Relaxed structures from a DFT study of a vacancy of S beside a vacancy of S across the layer in free-standing monolayer SnS (puckered)

They can include metastable forms and reference structures, such as a clean host or a free molecule. Learned potentials proposed many of the starting structures, and made any amorphous part.

A slab (S48Sn50, charge -1, net moment 1 μB), relaxed in r2SCAN+rVV10:
98
Lattice="19.7938 0 0 0 21.7673 0 0 0 19" pbc="T T F"
Sn 19.514 4.318 7.811
Sn 15.603 4.534 8.035
Sn 0.084 8.518 8.015
Sn 3.95 8.659 8.016
Sn 7.804 8.782 8.006
Sn 15.698 8.802 8.049
Sn 11.681 8.886 7.994
Sn 15.921 12.937 8.047
Sn 3.87 13.188 8.044
Sn 11.752 13.174 8.021
Sn 7.765 13.259 8.023
Sn 3.988 4.011 8.145
Sn 7.856 4.264 8.105
Sn 11.761 4.407 8.058
Sn 0.017 13.078 8.067
Sn 7.889 17.374 8.094
Sn 11.996 17.376 8.083
Sn 15.916 17.436 8.12
Sn 3.808 17.604 8.145
Sn 8.039 21.636 8.122
Sn 11.966 21.749 8.126
Sn 15.97 0.171 8.168
Sn 19.707 17.585 8.179
Sn 4.057 21.502 8.296
S 18.122 6.586 8.428
S 2.074 6.834 8.365
S 5.926 6.965 8.432
S 9.767 7.078 8.444
S 13.67 7.171 8.443
S 14.164 10.972 8.436
S 1.982 11.359 8.449
S 5.831 11.479 8.448
S 9.834 11.458 8.41
S 10.213 15.4 8.444
S 9.877 2.601 8.519
S 13.732 2.717 8.523
S 17.513 2.806 8.497
S 17.903 11.272 8.45
S 6.023 15.637 8.485
S 13.993 15.693 8.461
S 17.823 15.679 8.533
S 1.847 15.841 8.542
S 6.198 19.734 8.543
S 5.994 2.413 8.582
S 2.165 19.775 8.578
S 10.016 19.965 8.553
S 13.951 20.076 8.554
Sn 1.704 2.111 8.844
S 18.125 20.546 8.786
Sn 19.678 0.292 10.247
S 0.578 4.025 10.226
S 15.594 5.038 10.549
S 0.095 9.073 10.531
S 3.945 9.137 10.539
S 7.814 9.301 10.519
S 11.725 9.311 10.52
S 12.182 13.201 10.544
S 8.033 0.342 10.648
S 11.899 0.459 10.649
S 4.074 4.681 10.615
S 7.888 4.802 10.604
S 11.749 4.94 10.564
S 16.162 8.778 10.584
S 15.905 13.412 10.571
S 0.006 13.497 10.601
S 7.931 13.533 10.558
S 3.87 13.65 10.567
S 8.228 17.498 10.613
S 12.001 17.799 10.614
S 15.877 17.902 10.636
S 15.76 0.621 10.685
S 4.121 17.687 10.679
S 19.679 17.933 10.722
S 4.245 21.74 10.811
Sn 1.968 6.162 10.854
Sn 17.659 6.613 10.933
Sn 9.724 11.1 10.949
Sn 9.913 2.155 11.049
Sn 5.913 6.53 10.968
Sn 9.771 6.632 10.974
Sn 13.644 6.756 10.981
Sn 17.921 10.742 10.969
Sn 1.992 10.855 10.965
Sn 5.828 10.974 10.964
Sn 13.702 10.984 10.951
Sn 13.958 15.125 10.981
Sn 17.829 15.182 11.041
Sn 9.816 15.276 10.984
Sn 5.814 15.436 11.031
Sn 5.977 1.932 11.116
Sn 13.793 2.296 11.064
Sn 17.731 2.366 11.059
Sn 1.908 15.331 11.056
Sn 9.991 19.439 11.063
Sn 5.88 19.556 11.116
Sn 13.892 19.617 11.056
Sn 1.752 19.825 11.117
Sn 17.772 19.629 11.189

A slab (S48Sn50, charge -1, net moment 1 μB), relaxed in HSE06:
98
Lattice="19.8228 0 0 0 22.1929 0 0 0 19" pbc="T T F"
Sn 19.52 4.41 7.822
Sn 0.106 8.621 8.039
Sn 7.81 8.936 8.05
Sn 11.685 9.059 8.046
Sn 7.852 4.293 8.146
Sn 11.759 4.468 8.094
Sn 15.601 4.616 8.072
Sn 3.96 8.784 8.056
Sn 15.714 8.974 8.083
Sn 15.963 13.124 8.084
Sn 0.026 13.301 8.113
Sn 3.874 13.442 8.099
Sn 11.762 13.421 8.063
Sn 7.774 13.521 8.085
Sn 12.027 17.637 8.121
Sn 7.893 17.692 8.14
Sn 15.934 17.724 8.144
Sn 15.969 0.154 8.201
Sn 3.999 4.017 8.177
Sn 19.728 17.92 8.225
Sn 3.81 17.96 8.211
Sn 8.065 22.003 8.173
Sn 11.981 22.138 8.166
Sn 4.095 21.866 8.338
S 18.159 6.702 8.411
S 2.096 6.944 8.371
S 5.943 7.107 8.433
S 9.776 7.24 8.446
S 13.672 7.351 8.43
S 14.207 11.162 8.432
S 17.955 11.471 8.449
S 9.824 11.723 8.411
S 10.252 15.665 8.442
S 9.885 2.652 8.516
S 13.736 2.791 8.519
S 17.516 2.896 8.475
S 1.995 11.596 8.453
S 5.833 11.734 8.455
S 6.02 15.976 8.482
S 14.025 15.962 8.468
S 17.857 16 8.532
S 1.84 16.188 8.543
S 6.233 20.091 8.547
S 13.976 20.477 8.539
S 6.009 2.424 8.588
S 2.182 20.171 8.575
S 10.05 20.336 8.555
Sn 1.679 2.143 8.844
S 18.116 20.953 8.786
Sn 19.671 0.293 10.221
S 0.59 4.067 10.214
S 0.118 9.223 10.546
S 4.096 4.756 10.626
S 7.897 4.894 10.629
S 11.759 5.053 10.587
S 15.603 5.169 10.578
S 16.205 8.925 10.612
S 3.96 9.32 10.565
S 7.819 9.501 10.552
S 11.724 9.531 10.564
S 12.225 13.42 10.583
S 15.954 13.652 10.599
S 0.009 13.771 10.635
S 7.923 13.839 10.614
S 3.866 13.951 10.611
S 12.044 18.127 10.639
S 15.899 18.259 10.647
S 8.069 0.333 10.689
S 11.922 0.475 10.677
S 15.772 0.659 10.703
S 8.277 17.801 10.653
S 4.117 18.062 10.738
Sn 1.972 6.204 10.84
S 19.698 18.329 10.759
Sn 17.676 6.744 10.913
Sn 2.001 11.025 10.95
Sn 13.718 11.194 10.943
Sn 9.733 11.306 10.939
S 4.298 22.107 10.85
Sn 9.934 2.161 11.038
Sn 13.8 2.324 11.05
Sn 17.745 2.4 11.029
Sn 5.922 6.615 10.955
Sn 9.774 6.731 10.96
Sn 13.652 6.879 10.958
Sn 17.969 10.886 10.955
Sn 5.832 11.168 10.954
Sn 13.995 15.348 10.978
Sn 17.858 15.447 11.026
Sn 1.901 15.625 11.044
Sn 9.827 15.561 10.979
Sn 5.819 15.742 11.019
Sn 13.921 19.962 11.03
Sn 5.997 1.9 11.115
Sn 10.027 19.754 11.053
Sn 5.901 19.901 11.121
Sn 1.73 20.237 11.1
Sn 17.781 20.006 11.178

A slab (S48Sn50, charge -2), relaxed in r2SCAN+rVV10:
98
Lattice="19.7938 0 0 0 21.7673 0 0 0 19" pbc="T T F"
Sn 0.008 17.403 7.814
Sn -0.001 13.026 7.926
Sn 3.977 13.009 7.931
Sn 7.945 13.047 7.939
Sn 11.923 13.074 7.935
Sn 15.836 13.055 7.918
Sn 3.941 17.446 7.93
Sn 7.898 17.37 7.871
Sn 11.841 17.424 7.857
Sn 15.837 17.505 7.883
Sn 3.957 0.04 8.046
Sn 11.837 0.004 8.046
Sn 15.784 0.006 8.029
Sn 7.896 0.093 8.072
Sn 0.03 8.623 8.106
Sn 11.943 8.617 8.126
Sn 15.921 8.584 8.126
Sn 3.957 8.666 8.126
Sn 7.939 8.679 8.11
S 17.771 20.009 8.132
Sn 0.015 0.073 8.222
Sn 11.915 4.345 8.247
Sn 7.815 4.423 8.292
S 9.831 15.595 8.268
S 1.997 15.672 8.277
S 5.906 15.678 8.321
S 13.833 15.73 8.263
S 17.808 15.712 8.254
S 13.703 19.929 8.324
S 2.017 20.014 8.273
S 5.946 20.061 8.314
Sn 0.188 3.542 8.433
Sn 16.045 4.143 8.38
S 1.981 11.315 8.411
S 5.949 11.295 8.416
S 9.948 11.347 8.384
S 13.884 11.32 8.405
S 17.799 11.337 8.399
S 9.828 20.087 8.391
S 9.859 2.675 8.613
S 9.929 6.935 8.608
S 13.92 6.878 8.592
S 17.878 6.886 8.59
S 2.002 6.989 8.633
S 5.975 6.991 8.631
S 13.899 2.596 8.651
S 5.854 2.667 8.724
Sn 3.6 4.065 8.693
S 17.765 2.22 8.924
S 0.011 17.841 10.318
S 3.953 13.538 10.434
S 7.906 13.513 10.444
S 11.911 13.592 10.438
S 15.833 13.617 10.41
S 19.783 13.565 10.42
S 11.755 17.732 10.366
S 7.866 17.824 10.383
S 15.867 17.881 10.402
S 3.923 17.869 10.467
S 15.657 0.035 10.57
S 3.931 0.265 10.559
S 7.891 0.391 10.624
S 11.822 0.367 10.594
S 3.976 9.244 10.627
S 11.926 9.21 10.606
S 15.867 9.185 10.618
S 7.991 9.284 10.594
S 19.779 9.266 10.596
Sn 2.015 2.353 10.744
Sn 17.93 19.758 10.657
S 0.158 4.738 10.765
S 7.917 4.842 10.813
S 11.912 4.775 10.771
Sn 1.968 15.292 10.812
Sn 9.933 15.331 10.815
Sn 13.874 15.39 10.803
Sn 17.813 15.352 10.795
Sn 1.915 19.641 10.767
S 15.913 4.75 10.856
Sn 13.903 10.948 10.94
Sn 9.969 11.01 10.927
Sn 17.812 10.977 10.944
Sn 5.954 15.256 10.851
Sn 9.882 19.483 10.893
Sn 5.895 19.604 10.852
Sn 13.931 19.642 10.875
Sn 19.075 1.11 10.967
S 4.042 5.065 11.038
Sn 1.982 10.976 10.958
Sn 5.978 11 10.958
Sn 13.928 1.923 11.111
Sn 9.883 2.12 11.091
Sn 17.944 6.429 11.113
Sn 9.937 6.523 11.14
Sn 13.945 6.489 11.129
Sn 5.84 1.997 11.166
Sn 1.963 6.643 11.185
Sn 6.015 6.736 11.186

A slab (S48Sn50, charge -2), relaxed in r2SCAN+rVV10:
98
Lattice="19.7938 0 0 0 21.7673 0 0 0 19" pbc="T T F"
Sn 0.204 21.283 7.487
Sn 3.89 21.747 8.025
Sn 0.975 3.863 8.056
Sn 3.823 4.695 8.082
Sn 7.869 0.082 8.277
Sn 7.779 4.335 8.285
Sn 0.008 8.697 8.335
Sn 3.981 17.288 8.285
Sn 19.777 17.275 8.254
S 2.087 19.683 8.313
Sn 16.041 0.192 8.444
Sn 15.987 4.13 8.4
Sn 11.88 4.318 8.398
Sn 15.82 8.702 8.42
Sn 4.022 8.817 8.448
Sn 19.773 13.036 8.438
Sn 7.861 17.28 8.436
Sn 15.905 17.56 8.44
Sn 11.844 21.648 8.378
S 5.792 2.609 8.489
Sn 11.903 8.694 8.524
Sn 8.007 8.865 8.534
Sn 3.99 12.978 8.453
Sn 15.802 13.104 8.522
Sn 11.927 17.59 8.512
Sn 7.982 13.161 8.582
Sn 11.933 13.203 8.604
S 5.851 20.115 8.6
S 9.84 2.626 8.725
S 17.792 6.998 8.674
S 1.984 15.597 8.746
S 17.985 20.128 8.681
S 13.852 2.567 8.799
S 13.87 6.928 8.821
S 2.01 7.04 8.81
S 17.758 15.639 8.829
S 13.613 19.737 8.844
S 9.792 20.027 8.786
S 17.708 2.178 8.857
S 9.906 6.978 8.859
S 6.065 7.162 8.867
S 5.907 11.244 8.937
S 1.948 11.311 8.876
S 17.766 11.345 8.877
S 5.919 15.542 8.937
S 9.706 15.514 8.932
S 13.829 11.377 8.993
S 10.02 11.461 9.014
S 13.942 15.881 8.953
Sn 1.045 1.397 9.523
S 3.436 0.598 10.437
S 0.09 4.701 10.497
S 3.981 4.858 10.67
S 0.034 17.807 10.742
S 7.74 0.507 10.779
S 7.811 4.689 10.835
S 3.891 17.917 10.777
S 11.797 0.425 10.881
S 11.871 4.721 10.926
S 15.933 4.692 10.888
S 19.77 9.105 10.876
S 7.727 17.96 10.915
Sn 1.937 19.694 10.872
S 15.631 0.121 10.967
Sn 5.556 2.252 10.98
S 3.93 9.111 10.994
S 15.843 9.091 10.973
S 3.898 13.453 10.976
S 19.783 13.532 10.952
S 15.838 13.57 11.041
S 11.576 17.7 11.03
S 16.06 18.113 10.959
Sn 17.944 6.4 11.15
S 11.907 9.082 11.06
S 8.024 9.26 11.081
S 7.808 13.352 11.117
S 11.958 13.734 11.126
Sn 5.802 19.731 11.139
Sn 9.756 2.161 11.24
Sn 18.707 2.373 11.243
Sn 18.073 19.753 11.192
Sn 13.851 2.056 11.311
Sn 2.007 6.441 11.294
Sn 9.845 6.397 11.332
Sn 13.94 6.405 11.321
Sn 5.92 6.524 11.327
Sn 1.971 15.261 11.301
Sn 9.775 19.616 11.319
Sn 1.973 10.805 11.392
Sn 17.824 10.813 11.379
Sn 17.841 15.294 11.361
Sn 14.01 19.814 11.363
Sn 13.881 10.804 11.472
Sn 9.992 10.937 11.513
Sn 5.989 10.951 11.464
Sn 5.921 15.117 11.457
Sn 13.946 15.407 11.464
Sn 9.96 15.468 11.458

A slab (S48Sn50, charge -2), relaxed in HSE06:
98
Lattice="19.8228 0 0 0 22.1929 0 0 0 19" pbc="T T F"
Sn 0.235 21.681 7.501
Sn 1.064 3.904 7.992
Sn 3.908 22.096 8.032
Sn 3.911 4.769 8.089
Sn 7.884 0.043 8.325
Sn 7.793 4.387 8.29
Sn 0.014 8.846 8.35
Sn 3.999 17.592 8.348
Sn 19.82 17.605 8.308
S 2.113 20.063 8.298
Sn 16.02 4.145 8.421
Sn 11.908 4.357 8.424
Sn 15.845 8.848 8.445
Sn 11.853 22.027 8.431
Sn 16.115 0.195 8.503
S 5.819 2.654 8.457
Sn 11.934 8.843 8.548
Sn 4.033 8.997 8.484
Sn 3.992 13.193 8.5
Sn 19.806 13.271 8.491
Sn 7.871 17.558 8.487
Sn 15.961 17.899 8.505
S 17.816 7.145 8.634
Sn 8.045 9.043 8.57
Sn 15.839 13.346 8.577
Sn 8.007 13.418 8.646
Sn 11.971 17.94 8.577
S 5.886 20.487 8.607
S 9.859 2.674 8.699
Sn 11.979 13.461 8.663
S 18.039 20.546 8.71
S 13.878 2.596 8.791
S 9.94 7.137 8.841
S 13.895 7.071 8.797
S 2.019 7.185 8.75
S 6.096 7.349 8.835
S 1.991 15.913 8.755
S 17.804 15.969 8.844
S 9.803 20.411 8.804
S 17.747 2.207 8.883
S 1.941 11.53 8.872
S 5.907 11.457 8.92
S 17.797 11.58 8.876
S 9.708 15.781 8.937
S 13.615 20.102 8.853
S 13.874 11.621 9.005
S 10.061 11.725 9.013
S 5.921 15.832 8.958
S 13.989 16.232 8.97
Sn 1.11 1.44 9.473
S 3.457 0.594 10.424
S 0.124 4.773 10.416
S 4.025 4.996 10.672
S 7.741 0.533 10.813
S 7.837 4.802 10.828
S 0.06 18.175 10.786
S 3.9 18.278 10.823
S 11.801 0.436 10.921
Sn 5.56 2.264 10.934
S 11.899 4.817 10.94
S 15.967 4.793 10.888
S 19.793 9.272 10.888
Sn 1.956 20.056 10.855
S 15.636 0.099 11.011
S 3.924 9.281 11.022
S 15.88 9.256 10.992
S 3.893 13.697 11.018
S 19.818 13.801 10.998
S 7.742 18.288 10.955
S 16.105 18.494 11.014
Sn 18.004 6.471 11.085
S 11.945 9.279 11.075
S 8.06 9.474 11.108
S 15.882 13.86 11.084
S 11.571 18.016 11.087
Sn 5.823 20.068 11.139
Sn 9.765 2.192 11.208
Sn 18.846 2.448 11.228
Sn 2.018 6.553 11.216
S 7.798 13.58 11.172
S 12.006 14.036 11.173
Sn 18.126 20.113 11.213
Sn 13.863 2.052 11.298
Sn 9.872 6.499 11.298
Sn 13.973 6.505 11.285
Sn 5.96 6.659 11.283
Sn 1.982 15.519 11.3
Sn 9.783 19.941 11.326
Sn 1.969 10.971 11.377
Sn 17.857 10.982 11.363
Sn 6.005 11.157 11.439
Sn 17.884 15.573 11.366
Sn 14.056 20.199 11.363
Sn 13.925 10.979 11.467
Sn 10.033 11.142 11.499
Sn 5.924 15.349 11.472
Sn 13.995 15.702 11.473
Sn 9.996 15.765 11.454

A slab (S48Sn50, charge +2), relaxed in HSE06:
98
Lattice="19.8228 0 0 0 22.1929 0 0 0 19" pbc="T T F"
Sn 3.916 21.952 7.676
Sn 7.911 0.041 7.98
Sn 4.009 17.524 8.017
Sn 19.789 17.535 8.026
Sn 0.168 21.922 7.96
Sn 11.897 0.075 8.082
Sn 7.999 4.512 8.081
Sn 4.109 4.937 8.133
Sn 7.948 17.687 8.066
Sn 11.913 17.78 8.13
S 2 20.132 8.144
Sn 15.867 0.239 8.196
Sn 11.916 4.467 8.182
Sn 7.981 8.902 8.215
Sn 3.874 8.964 8.249
Sn 3.966 13.245 8.176
Sn 7.988 13.229 8.198
Sn 11.901 13.186 8.218
Sn 15.829 13.245 8.245
Sn 19.782 13.229 8.205
Sn 15.864 17.697 8.15
S 5.874 2.947 8.289
Sn 11.975 8.799 8.29
Sn 15.922 8.806 8.318
Sn 19.775 8.891 8.334
S 5.886 20.439 8.321
Sn 16.012 4.546 8.363
S 9.882 20.521 8.408
S 17.935 20.589 8.435
S 9.911 2.717 8.506
S 6.025 15.849 8.496
S 1.972 15.865 8.482
S 13.982 20.621 8.499
S 13.92 2.787 8.602
S 5.818 7.06 8.554
S 9.915 7.146 8.62
S 9.959 11.362 8.616
S 1.965 11.512 8.643
S 5.993 11.547 8.601
S 17.781 15.881 8.562
S 9.952 16.047 8.551
S 13.878 16.031 8.589
S 18.17 2.811 8.695
S 13.994 6.971 8.695
S 13.849 11.481 8.677
S 17.797 11.522 8.694
S 17.861 7.061 8.779
S 1.941 7.224 8.767
Sn 0.6 4.066 9.024
S 3.579 0.685 10.08
Sn 1.159 1.34 10.183
S 7.735 0.542 10.483
S 3.971 18.116 10.527
S 0.015 18.161 10.534
S 11.825 0.468 10.62
S 7.854 4.859 10.648
S 7.863 18.31 10.566
S 11.905 18.389 10.627
S 15.875 0.669 10.745
S 3.859 4.907 10.677
S 11.833 4.918 10.742
S 7.888 9.261 10.746
S 8.016 13.742 10.713
S 3.989 13.757 10.697
S 11.875 13.777 10.725
S 19.814 13.757 10.725
S 15.946 18.346 10.654
Sn 2.002 19.877 10.716
Sn 5.699 2.353 10.766
S 11.965 9.161 10.842
S 15.848 9.344 10.839
S 3.998 9.412 10.772
S 15.805 13.77 10.77
S 19.802 9.366 10.869
Sn 5.879 19.975 10.872
Sn 9.872 20.082 10.95
Sn 9.765 2.171 11.014
S 16.036 4.694 10.95
Sn 1.992 15.497 11.047
Sn 5.996 15.487 11.043
Sn 17.957 19.981 10.951
Sn 13.898 20.094 11.023
Sn 13.743 2.249 11.113
Sn 5.893 6.593 11.111
Sn 9.812 6.612 11.147
Sn 9.92 10.94 11.148
Sn 5.972 11.121 11.143
Sn 9.934 15.538 11.082
Sn 13.845 15.521 11.116
Sn 17.821 15.49 11.106
Sn 17.659 2.547 11.176
S 0.06 5.091 11.245
Sn 13.749 6.649 11.204
Sn 13.875 11.047 11.213
Sn 1.982 11.135 11.189
Sn 17.815 11.11 11.238
Sn 17.843 6.745 11.324
Sn 2.066 6.823 11.323

A slab (S48Sn50, charge +2), relaxed in HSE06:
98
Lattice="19.8228 0 0 0 22.1929 0 0 0 19" pbc="T T F"
Sn 4.1 4.393 7.776
Sn 19.511 4.651 7.761
Sn 7.951 4.385 7.931
Sn 11.75 4.422 8.001
Sn 15.569 4.577 7.982
Sn 0.079 8.775 8.038
Sn 3.979 8.871 8.007
Sn 7.902 8.949 7.989
Sn 3.996 21.895 8.014
Sn 11.742 9.001 8.091
Sn 15.666 9.076 8.14
Sn 3.916 13.301 8.133
Sn 7.853 13.376 8.14
Sn 7.95 22.098 8.106
Sn 11.933 22.122 8.112
Sn 15.964 0.155 8.175
Sn 0.015 13.286 8.175
Sn 15.933 13.276 8.198
Sn 11.852 13.384 8.204
Sn 8.002 17.64 8.216
Sn -0.002 17.734 8.244
Sn 3.951 17.672 8.237
Sn 12.009 17.79 8.229
Sn 15.952 17.777 8.236
S 5.983 2.65 8.269
S 17.61 2.915 8.314
S 2.039 7.058 8.306
S 5.988 7.176 8.324
S 9.872 2.618 8.419
S 9.852 7.217 8.445
S 13.743 2.743 8.459
S 18.145 6.761 8.454
S 13.755 7.29 8.473
S 14.085 11.323 8.545
S 1.974 11.529 8.518
S 17.86 11.535 8.548
S 5.916 11.613 8.519
S 9.905 11.687 8.525
S 9.925 20.376 8.549
S 10.098 15.876 8.583
S 1.943 15.985 8.634
S 5.967 15.968 8.581
S 17.866 15.974 8.649
S 13.971 16.065 8.621
S 5.959 20.304 8.619
S 13.997 20.504 8.589
S 18.1 20.829 8.634
Sn 2.071 2.298 8.723
S 1.986 20.37 8.692
Sn 0.342 22.147 9.634
S 0.666 3.999 10.085
S 3.583 0.889 10.305
S 4.117 4.87 10.323
S 7.894 4.875 10.464
S 11.775 4.977 10.525
S 7.885 9.385 10.541
S 7.822 0.476 10.586
S 11.829 0.455 10.628
S 15.735 5.026 10.565
S 0.048 9.243 10.582
S 3.966 9.251 10.559
S 15.838 0.818 10.686
S 16.123 8.974 10.673
S 11.803 9.451 10.654
S 0 13.689 10.724
S 3.944 13.749 10.679
S 15.887 13.737 10.733
S 7.947 13.798 10.691
S 15.977 18.336 10.744
Sn 5.775 2.328 10.829
Sn 1.962 6.214 10.751
S 12.093 13.593 10.751
S 4.028 18.062 10.784
S 8.023 18.091 10.75
S 0 18.233 10.797
S 11.967 18.289 10.75
Sn 17.481 2.85 10.864
Sn 5.963 6.668 10.851
Sn 9.784 2.183 10.971
Sn 13.667 2.316 11.013
Sn 9.772 6.654 10.958
Sn 13.63 6.776 10.984
Sn 17.692 6.869 10.972
Sn 2.016 10.974 11.033
Sn 5.872 11.027 11.033
Sn 17.94 10.957 11.054
Sn 9.77 11.139 11.059
Sn 13.706 11.216 11.068
Sn 5.902 15.491 11.126
Sn 9.935 15.454 11.104
Sn 13.984 15.499 11.133
Sn 6.03 19.797 11.142
Sn 9.969 19.992 11.088
Sn 13.94 20.047 11.109
Sn 17.927 20.07 11.132
Sn 1.964 15.425 11.157
Sn 17.886 15.45 11.164
Sn 2.057 19.795 11.239

A slab (S48Sn50, charge +1, net moment 1 μB), relaxed in HSE06:
98
Lattice="19.8228 0 0 0 22.1929 0 0 0 19" pbc="T T F"
Sn 4.054 4.281 7.871
Sn 4.063 21.806 7.907
Sn 7.962 4.401 7.997
Sn 19.537 4.511 7.962
Sn 11.794 4.429 8.093
Sn 0.061 8.667 8.14
Sn 3.957 8.819 8.07
Sn 7.885 8.938 8.051
Sn 11.724 9.037 8.141
Sn 3.885 13.324 8.107
Sn 3.861 17.83 8.113
Sn 19.756 17.783 8.143
Sn 7.996 22.081 8.071
Sn 11.947 22.145 8.137
Sn 15.934 0.156 8.211
Sn 15.613 4.603 8.183
Sn 15.665 9.05 8.211
Sn 15.94 13.208 8.201
Sn 0.006 13.262 8.161
Sn 7.792 13.435 8.154
Sn 11.771 13.433 8.207
Sn 7.964 17.588 8.167
Sn 15.935 17.732 8.187
Sn 12.003 17.756 8.205
S 6.016 2.637 8.302
S 2.163 20.137 8.335
S 9.895 2.633 8.449
S 2.049 6.987 8.406
S 5.979 7.141 8.376
S 17.577 2.873 8.532
S 9.839 7.223 8.506
S 13.706 7.335 8.545
S 1.97 11.526 8.515
S 5.873 11.642 8.522
S 9.855 11.724 8.541
S 6.004 15.944 8.532
S 1.888 16.084 8.517
S 6.068 20.236 8.52
S 9.968 20.381 8.52
S 13.776 2.742 8.558
S 18.2 6.636 8.615
S 14.127 11.255 8.567
S 17.886 11.501 8.577
S 10.129 15.798 8.555
S 13.972 16.037 8.591
S 17.836 15.953 8.585
S 13.966 20.474 8.56
S 18.149 20.952 8.683
Sn 2.063 2.141 8.888
Sn 19.725 0.332 9.963
S 3.699 0.686 10.288
S 0.733 3.911 10.282
S 4.136 4.799 10.403
S 7.909 4.86 10.53
S 7.869 0.433 10.558
S 11.775 4.967 10.609
S 3.961 9.259 10.603
S 7.848 9.417 10.586
S 3.893 13.842 10.628
S 11.853 0.445 10.66
S 15.791 0.637 10.738
S 15.632 5.097 10.716
S 16.159 8.952 10.739
S 0.083 9.226 10.656
S 11.75 9.515 10.686
S 12.114 13.568 10.748
S 0.015 13.743 10.688
S 15.902 13.723 10.726
S 7.916 13.823 10.708
S 8.07 18.032 10.702
S 4.023 18.115 10.68
S 11.958 18.25 10.717
S 15.963 18.327 10.689
S 19.806 18.295 10.671
Sn 5.824 2.203 10.839
Sn 1.998 6.162 10.858
Sn 5.966 6.625 10.896
Sn 1.97 20.04 10.853
Sn 9.818 2.164 10.984
Sn 9.789 6.648 11.011
Sn 2.013 10.995 11.032
Sn 5.845 11.067 11.033
Sn 6.025 19.75 11.049
Sn 9.97 19.955 11.049
Sn 13.738 2.274 11.093
Sn 17.73 2.379 11.056
Sn 13.638 6.794 11.069
Sn 17.623 6.775 11.118
Sn 17.956 10.917 11.088
Sn 9.732 11.201 11.07
Sn 13.681 11.232 11.083
Sn 9.877 15.484 11.084
Sn 13.986 15.465 11.107
Sn 17.884 15.463 11.1
Sn 1.938 15.554 11.05
Sn 5.853 15.581 11.056
Sn 13.926 20.03 11.075
Sn 17.897 20.024 11.129

A slab (S48Sn50, charge +1, net moment 1 μB), relaxed in HSE06:
98
Lattice="19.8228 0 0 0 22.1929 0 0 0 19" pbc="T T F"
Sn 19.544 4.643 7.723
Sn 4.144 4.409 7.826
Sn 7.946 4.392 8.005
Sn 11.757 4.425 8.048
Sn 15.587 4.589 7.989
Sn 0.12 8.792 8.066
Sn 4.021 8.914 8.074
Sn 7.925 9.005 8.075
Sn 3.942 21.878 8.06
Sn 15.942 0.039 8.206
S 17.621 2.918 8.214
Sn 11.764 9.029 8.16
Sn 15.701 9.07 8.178
Sn 11.9 13.338 8.248
Sn 3.929 13.361 8.211
Sn 7.882 13.397 8.211
Sn 7.904 22.101 8.195
Sn 11.914 22.126 8.186
S 6.014 2.649 8.337
S 2.085 7.094 8.331
Sn 0.029 13.328 8.251
Sn 15.953 13.288 8.256
Sn 8.019 17.614 8.261
Sn 11.988 17.767 8.278
Sn 15.925 17.769 8.337
Sn 19.806 17.765 8.317
S 18.18 6.773 8.424
S 6.026 7.236 8.413
Sn 3.974 17.696 8.354
S 9.883 2.624 8.467
S 13.757 2.752 8.465
S 9.867 7.256 8.504
S 13.786 7.295 8.497
Sn 2.086 2.339 8.649
S 14.12 11.318 8.589
S 1.991 11.573 8.572
S 17.88 11.552 8.592
S 5.919 11.654 8.584
S 9.947 11.658 8.568
S 6.017 15.926 8.597
S 10.102 15.853 8.621
S 9.914 20.391 8.604
S 1.936 16.014 8.705
S 13.936 16.034 8.654
S 17.855 15.983 8.714
S 5.927 20.312 8.71
S 1.915 20.377 8.704
S 13.966 20.467 8.654
S 17.984 20.626 8.746
Sn 0.157 22.134 9.634
S 0.695 4.041 10.044
S 3.542 0.932 10.306
S 4.154 4.907 10.378
S 7.92 4.901 10.531
S 11.806 4.99 10.565
S 15.798 4.997 10.567
S 0.078 9.253 10.61
S 3.984 9.291 10.622
S 7.905 9.44 10.622
S 7.834 0.492 10.666
S 11.849 0.48 10.688
S 15.863 0.801 10.674
S 16.175 8.944 10.7
S 11.842 9.449 10.717
S 7.986 13.771 10.745
Sn 17.6 2.762 10.753
Sn 1.987 6.237 10.767
S 12.116 13.552 10.788
S 0.001 13.71 10.792
S 15.889 13.75 10.787
S 3.941 13.808 10.75
S 8.047 18.066 10.792
S 11.937 18.274 10.799
Sn 5.744 2.319 10.877
Sn 5.986 6.7 10.926
Sn 17.749 6.827 10.942
S 4.1 17.961 10.872
S 15.87 18.213 10.857
S 19.777 18.204 10.878
Sn 9.793 2.2 11.016
Sn 13.718 2.327 11.015
Sn 9.804 6.672 11.006
Sn 13.696 6.765 10.998
Sn 17.96 10.944 11.087
Sn 2.027 11.001 11.076
Sn 5.891 11.082 11.095
Sn 9.805 11.185 11.108
Sn 13.726 11.222 11.113
Sn 9.937 15.425 11.14
Sn 9.938 19.981 11.132
Sn 1.958 15.484 11.223
Sn 13.981 15.513 11.17
Sn 17.881 15.459 11.226
Sn 5.873 15.593 11.161
Sn 5.98 19.715 11.219
Sn 13.915 19.991 11.175
Sn 17.891 19.982 11.245
Sn 1.762 20.058 11.277
